Relaxed structures from a DFT study of CH3N(CH3)CHC adsorbed on Al/Ni-terminated NiAl(110)

They can include metastable forms and reference structures, such as a clean host or a free molecule. Learned potentials proposed many of the starting structures, and made any amorphous part.

A slab (Al32C4H7NNi32), relaxed in rev-vdW-DF2 with the first 32 atoms held:
76
Lattice="9.9787 0 0 -3.3262 9.408 0 0 0 25" pbc="T T F"
Ni 0 0 6
Al 2.495 0 6
Ni 4.989 0 6
Al 7.484 0 6
Al -0.832 2.352 6
Ni 1.663 2.352 6
Al 4.158 2.352 6
Ni 6.652 2.352 6
Ni -1.663 4.704 6
Al 0.832 4.704 6
Ni 3.326 4.704 6
Al 5.821 4.704 6
Al -2.495 7.056 6
Ni 0 7.056 6
Al 2.495 7.056 6
Ni 4.989 7.056 6
Al 0.832 1.176 8.037
Ni 3.326 1.176 8.037
Al 5.821 1.176 8.037
Ni 8.316 1.176 8.037
Ni 0 3.528 8.037
Al 2.495 3.528 8.037
Ni 4.989 3.528 8.037
Al 7.484 3.528 8.037
Al -0.832 5.88 8.037
Ni 1.663 5.88 8.037
Al 4.158 5.88 8.037
Ni 6.653 5.88 8.037
Ni -1.663 8.232 8.037
Al 0.832 8.232 8.037
Ni 3.326 8.232 8.037
Al 5.821 8.232 8.037
Ni 6.658 2.343 10.019
Al 9.144 2.344 10.041
Al 4.156 2.363 10.037
Al 0.824 4.716 10.028
Ni 3.316 4.718 10.01
Al 5.814 4.701 10.04
Ni 8.31 4.678 10.006
Al 2.494 7.066 10.04
Ni 4.977 7.051 10.012
Al 4.163 9.403 10.036
Ni 0.034 0.002 10.086
Ni 1.649 2.339 10.057
Al 7.483 7.049 10.068
Ni 0.018 7.122 10.106
Ni 1.651 9.403 10.053
Al 2.492 0.009 10.152
Ni -0.005 3.549 11.946
Ni 1.654 5.901 11.942
Ni 8.299 1.166 11.962
Ni 4.994 3.547 11.97
Ni 6.596 5.824 11.981
Ni 3.321 8.232 11.96
Al 5.873 1.193 12.14
Ni 3.484 1.311 12.091
Al 2.489 3.588 12.132
Al -0.862 5.825 12.074
Ni -1.777 8.053 12.145
Al 5.76 8.199 12.13
Al 0.74 1.254 12.205
Al 7.482 3.518 12.163
Al 4.132 5.881 12.169
Al 0.881 8.252 12.334
C 2.204 0.296 13.096
C -1.03 8.676 14.03
N 0.343 8.229 14.369
H -0.221 6.188 14.541
H 4.322 0.807 14.709
H -1.774 8.468 14.812
C 0.363 6.94 15.089
H 1.399 6.584 15.17
C 1.047 9.237 15.205
H 2.099 8.935 15.316
H -0.072 7.062 16.096
H 0.57 9.3 16.197

A slab (Al32C4H7NNi32), relaxed in rev-vdW-DF2 with the first 32 atoms held:
76
Lattice="9.9787 0 0 -3.3262 9.408 0 0 0 25" pbc="T T F"
Ni 0 0 6
Al 2.495 0 6
Ni 4.989 0 6
Al 7.484 0 6
Al -0.832 2.352 6
Ni 1.663 2.352 6
Al 4.158 2.352 6
Ni 6.652 2.352 6
Ni -1.663 4.704 6
Al 0.832 4.704 6
Ni 3.326 4.704 6
Al 5.821 4.704 6
Al -2.495 7.056 6
Ni 0 7.056 6
Al 2.495 7.056 6
Ni 4.989 7.056 6
Al 0.832 1.176 8.037
Ni 3.326 1.176 8.037
Al 5.821 1.176 8.037
Ni 8.316 1.176 8.037
Ni 0 3.528 8.037
Al 2.495 3.528 8.037
Ni 4.989 3.528 8.037
Al 7.484 3.528 8.037
Al -0.832 5.88 8.037
Ni 1.663 5.88 8.037
Al 4.158 5.88 8.037
Ni 6.653 5.88 8.037
Ni -1.663 8.232 8.037
Al 0.832 8.232 8.037
Ni 3.326 8.232 8.037
Al 5.821 8.232 8.037
Ni 9.967 0.021 10.025
Al 4.147 2.336 10.04
Ni 1.639 2.353 10.02
Al 9.135 2.36 10.045
Al 2.506 7.047 10.045
Al -2.479 7.079 10.022
Ni 0.023 7.052 10.025
Al -0.833 9.406 10.037
Ni 1.673 9.386 10.021
Al 7.484 -0.001 10.07
Ni 6.65 2.374 10.066
Al 0.831 4.704 10.07
Ni 3.348 4.709 10.065
Al 5.82 4.703 10.09
Ni 8.298 4.699 10.059
Ni 4.992 7.037 10.061
Ni 3.296 1.134 11.966
Ni 8.303 1.232 11.992
Ni -0.06 3.521 11.992
Ni 1.72 5.888 11.992
Ni 6.784 6.068 12.032
Ni 3.34 8.172 11.993
Ni -1.642 8.261 11.969
Al 5.822 1.101 12.139
Ni 4.847 3.33 12.098
Al 2.423 3.505 12.136
Al 0.82 1.182 12.171
Al 7.411 3.582 12.204
Al 4.233 5.826 12.205
Al -0.771 5.902 12.155
Al 0.841 8.224 12.171
Al 5.822 8.297 12.155
C 5.818 4.693 13.146
H 4.436 2.788 14.414
C 5.968 4.883 14.533
H 6.6 5.716 14.871
C 4.577 3.053 15.47
N 5.457 4.203 15.577
H 3.595 3.283 15.918
H 5.017 2.194 16.003
C 5.76 4.614 16.938
H 6.417 5.492 16.927
H 6.261 3.796 17.481
H 4.832 4.868 17.476

A slab (Al32C4H7NNi32), relaxed in rev-vdW-DF2 with the first 32 atoms held:
76
Lattice="9.9787 0 0 -3.3262 9.408 0 0 0 25" pbc="T T F"
Ni 0 0 6
Al 2.495 0 6
Ni 4.989 0 6
Al 7.484 0 6
Al -0.832 2.352 6
Ni 1.663 2.352 6
Al 4.158 2.352 6
Ni 6.652 2.352 6
Ni -1.663 4.704 6
Al 0.832 4.704 6
Ni 3.326 4.704 6
Al 5.821 4.704 6
Al -2.495 7.056 6
Ni 0 7.056 6
Al 2.495 7.056 6
Ni 4.989 7.056 6
Al 0.832 1.176 8.037
Ni 3.326 1.176 8.037
Al 5.821 1.176 8.037
Ni 8.316 1.176 8.037
Ni 0 3.528 8.037
Al 2.495 3.528 8.037
Ni 4.989 3.528 8.037
Al 7.484 3.528 8.037
Al -0.832 5.88 8.037
Ni 1.663 5.88 8.037
Al 4.158 5.88 8.037
Ni 6.653 5.88 8.037
Ni -1.663 8.232 8.037
Al 0.832 8.232 8.037
Ni 3.326 8.232 8.037
Al 5.821 8.232 8.037
Al 2.483 0.008 10.045
Ni 4.966 0.002 10.022
Al 0.848 4.726 10.024
Ni 3.351 4.699 10.024
Al 5.833 4.694 10.044
Ni 4.998 7.033 10.018
Ni -0.01 7.075 10.025
Al 2.494 7.054 10.038
Al 4.146 9.394 10.041
Ni -0.002 0.019 10.058
Ni 1.641 2.348 10.068
Al 4.158 2.35 10.07
Ni 6.677 2.357 10.072
Al 9.146 2.351 10.091
Ni 8.317 4.688 10.052
Al -2.493 7.055 10.068
Ni 3.266 1.167 11.995
Ni 5.047 3.533 11.99
Ni 0.141 3.715 12.037
Ni 6.668 5.822 11.989
Ni 1.685 5.91 11.97
Ni 3.3 8.189 11.969
Ni -1.673 8.287 11.991
Ni 8.185 0.968 12.101
Al 5.756 1.15 12.148
Al 5.825 8.151 12.124
Al 0.75 1.223 12.204
Al 7.559 3.485 12.197
Al 2.56 3.55 12.157
Al -0.829 5.943 12.153
Al 4.169 5.87 12.171
Al 0.823 8.238 12.171
C 9.125 2.359 13.143
H 7.994 0.278 14.463
C -0.769 2.598 14.528
H -0.406 3.58 14.862
C 8.455 0.428 15.45
N 8.918 1.799 15.573
H 5.967 9.126 15.558
H 7.712 0.224 16.236
C -0.792 2.245 16.931
H -0.454 3.287 16.921
H -0.009 1.62 17.393
H 8.275 2.166 17.544

A slab (Al32C4H7NNi32), relaxed in rev-vdW-DF2 with the first 32 atoms held:
76
Lattice="9.9787 0 0 -3.3262 9.408 0 0 0 25" pbc="T T F"
Ni 0 0 6
Al 2.495 0 6
Ni 4.989 0 6
Al 7.484 0 6
Al -0.832 2.352 6
Ni 1.663 2.352 6
Al 4.158 2.352 6
Ni 6.652 2.352 6
Ni -1.663 4.704 6
Al 0.832 4.704 6
Ni 3.326 4.704 6
Al 5.821 4.704 6
Al -2.495 7.056 6
Ni 0 7.056 6
Al 2.495 7.056 6
Ni 4.989 7.056 6
Al 0.832 1.176 8.037
Ni 3.326 1.176 8.037
Al 5.821 1.176 8.037
Ni 8.316 1.176 8.037
Ni 0 3.528 8.037
Al 2.495 3.528 8.037
Ni 4.989 3.528 8.037
Al 7.484 3.528 8.037
Al -0.832 5.88 8.037
Ni 1.663 5.88 8.037
Al 4.158 5.88 8.037
Ni 6.653 5.88 8.037
Ni -1.663 8.232 8.037
Al 0.832 8.232 8.037
Ni 3.326 8.232 8.037
Al 5.821 8.232 8.037
Al 7.501 0.022 10.024
Ni 1.672 2.329 10.018
Al -0.831 2.351 10.038
Ni 6.643 2.371 10.025
Al 0.821 4.69 10.042
Al 5.81 4.712 10.045
Ni 8.293 4.706 10.022
Ni -3.3 9.403 10.024
Al -0.819 9.398 10.044
Al 4.161 2.35 10.068
Ni 3.325 4.722 10.057
Al -2.494 7.054 10.07
Ni 0.026 7.061 10.072
Al 2.494 7.054 10.091
Ni 4.967 7.052 10.068
Ni 1.664 9.392 10.052
Ni 3.343 1.117 11.989
Ni 8.339 1.206 11.97
Ni -0.025 3.484 11.969
Ni 4.98 3.583 11.99
Ni 6.593 5.871 11.994
Ni -1.604 8.236 11.99
Ni 3.469 8.419 12.036
Al 2.5 3.446 12.124
Ni 1.535 5.67 12.104
Al -0.895 5.853 12.15
Al 0.843 1.165 12.171
Al 5.824 1.239 12.153
Al 7.476 3.534 12.171
Al 4.078 5.926 12.201
Al 0.908 8.189 12.197
Al 5.888 8.254 12.156
C 2.473 7.064 13.142
H 1.37 4.973 14.481
C 2.569 7.304 14.526
H 2.916 8.293 14.856
H 2.721 4.423 15.517
C 1.866 5.12 15.451
N 2.309 6.498 15.573
H 1.16 4.894 16.263
C 2.594 6.944 16.927
H 2.924 7.989 16.914
H 3.388 6.324 17.377
H 1.692 6.858 17.554

A slab (Al32C4H7NNi32), relaxed in rev-vdW-DF2 with the first 32 atoms held:
76
Lattice="9.9787 0 0 -3.3262 9.408 0 0 0 25" pbc="T T F"
Ni 0 0 6
Al 2.495 0 6
Ni 4.989 0 6
Al 7.484 0 6
Al -0.832 2.352 6
Ni 1.663 2.352 6
Al 4.158 2.352 6
Ni 6.652 2.352 6
Ni -1.663 4.704 6
Al 0.832 4.704 6
Ni 3.326 4.704 6
Al 5.821 4.704 6
Al -2.495 7.056 6
Ni 0 7.056 6
Al 2.495 7.056 6
Ni 4.989 7.056 6
Al 0.832 1.176 8.037
Ni 3.326 1.176 8.037
Al 5.821 1.176 8.037
Ni 8.316 1.176 8.037
Ni 0 3.528 8.037
Al 2.495 3.528 8.037
Ni 4.989 3.528 8.037
Al 7.484 3.528 8.037
Al -0.832 5.88 8.037
Ni 1.663 5.88 8.037
Al 4.158 5.88 8.037
Ni 6.653 5.88 8.037
Ni -1.663 8.232 8.037
Al 0.832 8.232 8.037
Ni 3.326 8.232 8.037
Al 5.821 8.232 8.037
Ni 4.987 0 10.034
Ni 6.634 2.34 10.028
Al 9.131 2.347 10.036
Ni 1.65 2.35 10.04
Ni -1.656 4.685 10.015
Al 0.846 4.723 10.027
Ni 3.338 4.708 10.032
Al 5.82 4.689 10.039
Ni 0.012 7.085 10.048
Al 4.156 9.395 10.034
Al 2.494 0.017 10.078
Al 4.138 2.328 10.107
Al -2.485 7.048 10.058
Al 2.52 7.056 10.053
Ni 5.015 7.062 10.056
Ni 6.655 9.381 10.097
Ni 8.263 1.14 11.938
Ni 0.016 3.581 11.929
Ni 6.649 5.834 11.948
Ni 5.013 3.543 11.985
Ni 1.703 5.872 11.977
Ni -1.567 8.066 12.023
Ni 3.393 8.233 11.993
Al 0.721 1.312 12.097
Al 2.522 3.537 12.133
Al 7.498 3.506 12.145
Al -0.799 5.822 12.133
Al 0.941 8.194 12.139
Ni 3.357 1.065 12.188
Al 5.821 1.169 12.178
Al 4.184 5.879 12.167
Al 5.869 8.245 12.365
C 1.938 0.271 13.23
C -1.797 8.602 14.011
N 6.725 8.418 14.354
H 6.912 6.313 14.487
H -0.3 1.078 14.664
H -1.15 8.065 14.721
C 6.537 7.151 15.095
C 9.535 0.125 15.188
H 5.466 6.998 15.284
H 5.133 9.382 15.355
H 7.077 7.184 16.057
H 0.089 0.151 16.154
